Relaxed point defects in In2Te5 (Cc)

Each is one defect in a periodic cell, named by the atoms that it adds and removes. Nearby atoms may have rearranged, and its site needn't be the most stable one. Unless it was free, the lattice is the bulk crystal's, which may come from another functional.

One interstitial Se atom (In16SeTe40, charge -2), relaxed in r2SCAN+rVV10:
57
Lattice="-6.4995 8.3084 0.0331 -10.8324 -8.3084 0.0552 -4.541 0 13.6607" pbc="T T T"
Te -8.644 -5.129 0.848
Te -6.52 3.173 0.968
Se -13.073 -3.662 1.111
Te -10.841 3.281 1.138
In -10.992 -2.097 2.089
In -15.021 -2.097 2.183
In -6.561 -1.938 2.239
In -8.629 6.378 2.281
Te -8.758 -0.229 2.787
Te -4.363 -0.222 2.817
Te -12.972 -0.093 2.828
Te -17.236 -0.258 2.881
Te -12.995 -5.251 3.081
Te -13.008 3.774 3.152
Te -8.816 3.782 3.179
Te -10.165 -4.523 3.325
Te -5.042 3.785 3.419
Te -13.219 -2.597 5.895
Te -8.801 -2.546 5.924
Te -11.005 5.689 5.95
Te -6.735 5.713 5.949
Te -6.628 1.774 6.243
Te -13.139 -6.57 6.296
Te -15.234 1.742 6.262
Te -10.931 1.758 6.261
In -17.416 0.023 6.818
In -13.07 -0.019 6.833
In -4.47 -0.016 6.777
In -8.757 0.022 6.868
Te -15.198 -3.157 8.032
Te -10.863 -3.159 7.988
Te -13.029 5.155 8.051
Te -8.718 5.154 8.073
In -6.563 1.968 9.126
In -13.086 -6.384 9.212
In -15.224 1.943 9.151
In -10.912 1.963 9.158
Te -17.397 0.181 9.69
Te -13.061 0.181 9.71
Te -8.746 0.223 9.743
Te -4.426 0.168 9.651
Te -8.861 -3.766 10.043
Te -13.155 -3.765 10.056
Te -11.029 4.529 10.131
Te -17.503 -3.767 10.161
Te -17.478 2.654 12.576
Te -13.339 2.691 12.607
Te -15.421 -5.603 12.72
Te -9.003 2.614 12.723
Te -19.782 -1.506 12.893
Te -15.332 -1.538 12.879
Te -11.072 -1.683 13.018
Te -6.699 -1.69 13.027
In -8.882 0.037 13.589
In -17.558 0.112 13.614
In -13.189 0.143 13.611
In -15.411 -8.147 13.657

One interstitial Se atom (In16SeTe40), loosely relaxed in r2SCAN+rVV10:
57
Lattice="-6.4995 8.3084 0.0331 -10.8324 -8.3084 0.0552 -4.541 0 13.6607" pbc="T T T"
Se -14.324 -2.87 0.082
Te -8.635 -5.062 1.22
Te -10.742 3.226 1.306
Te -6.406 3.033 1.384
Te -12.999 -5.328 1.456
In -6.566 -1.952 2.321
In -10.896 -1.89 2.292
In -8.628 6.267 2.304
In -15.021 -2.138 2.495
Te -17.207 -0.349 2.796
Te -4.315 -0.303 2.826
Te -8.717 -0.176 2.887
Te -13.053 -0.108 2.916
Te -10.942 -4.455 3.343
Te -13.168 3.795 3.336
Te -8.753 3.751 3.388
Te -4.479 3.619 3.48
Te -6.711 5.649 5.936
Te -13.187 -2.679 6.007
Te -8.86 -2.699 5.998
Te -11.083 5.617 5.959
Te -13.097 -6.6 6.176
Te -15.229 1.718 6.228
Te -6.656 1.706 6.168
Te -10.938 1.701 6.27
In -4.449 -0.03 6.637
In -13.082 -0.061 6.84
In -8.771 -0.07 6.806
In -17.399 -0.023 6.762
Te -8.686 5.119 8.045
Te -15.188 -3.212 8.094
Te -10.823 -3.227 8.106
Te -12.989 5.089 8.103
In -13.056 -6.406 9.064
In -15.202 1.919 9.115
In -6.596 1.952 9.05
In -10.882 1.896 9.161
Te -4.447 0.181 9.521
Te -17.366 0.162 9.631
Te -13.06 0.144 9.723
Te -8.711 0.139 9.688
Te -10.982 4.47 10.149
Te -13.237 -3.878 10.153
Te -8.853 -3.854 10.15
Te -17.561 -3.815 10.154
Te -19.764 -0.925 12.293
Te -15.679 -5.59 12.875
Te -9.028 2.408 12.913
Te -13.306 2.712 12.877
Te -17.6 2.843 12.87
Te -11.2 -1.822 13.091
Te -15.452 -1.611 13.085
Te -13.194 6.439 13.073
In -8.938 -0.231 13.576
In -13.244 0.069 13.641
In -4.682 0.071 13.564
In -17.546 0.224 13.717

One interstitial Se atom (In16SeTe40, charge -1, atomic moments summing to 0.6 μB), relaxed in r2SCAN+rVV10:
57
Lattice="-6.4995 8.3084 0.0331 -10.8324 -8.3084 0.0552 -4.541 0 13.6607" pbc="T T T"
Te -8.641 -5.142 0.862
Te -6.571 3.153 0.986
Se -12.97 -3.734 1.053
Te -10.856 3.265 1.203
In -15.023 -2.089 2.125
In -10.918 -2.126 2.067
In -6.559 -1.932 2.245
In -8.642 6.404 2.287
Te -12.965 -0.178 2.799
Te -8.763 -0.23 2.791
Te -4.373 -0.191 2.82
Te -17.249 -0.24 2.9
Te -12.992 -5.329 2.983
Te -13.061 3.785 3.194
Te -8.81 3.807 3.201
Te -10.209 -4.54 3.411
Te -4.997 3.847 3.392
Te -13.211 -2.608 5.914
Te -8.796 -2.536 5.93
Te -10.996 5.697 5.956
Te -6.746 5.716 5.963
Te -10.944 1.761 6.246
Te -6.618 1.795 6.231
Te -13.129 -6.554 6.291
Te -15.231 1.731 6.274
In -17.421 0.027 6.822
In -13.065 -0.023 6.833
In -8.755 0.044 6.842
In -4.466 0.001 6.766
Te -15.204 -3.158 8.037
Te -10.859 -3.16 7.989
Te -13.025 5.165 8.048
Te -8.726 5.163 8.076
In -10.912 1.965 9.147
In -6.567 1.975 9.115
In -13.083 -6.378 9.21
In -15.215 1.949 9.152
Te -4.425 0.179 9.641
Te -17.391 0.188 9.7
Te -13.056 0.177 9.71
Te -8.747 0.224 9.718
Te -8.859 -3.76 10.047
Te -13.15 -3.758 10.053
Te -11.042 4.53 10.125
Te -17.503 -3.766 10.16
Te -17.507 2.663 12.623
Te -15.351 -5.603 12.672
Te -9.077 2.636 12.714
Te -13.364 2.699 12.663
Te -15.324 -1.562 12.85
Te -19.8 -1.529 12.935
Te -11.068 -1.69 13.025
Te -6.703 -1.667 13.034
In -17.534 0.083 13.588
In -13.189 0.124 13.609
In -8.895 0.053 13.584
In -15.424 -8.125 13.684
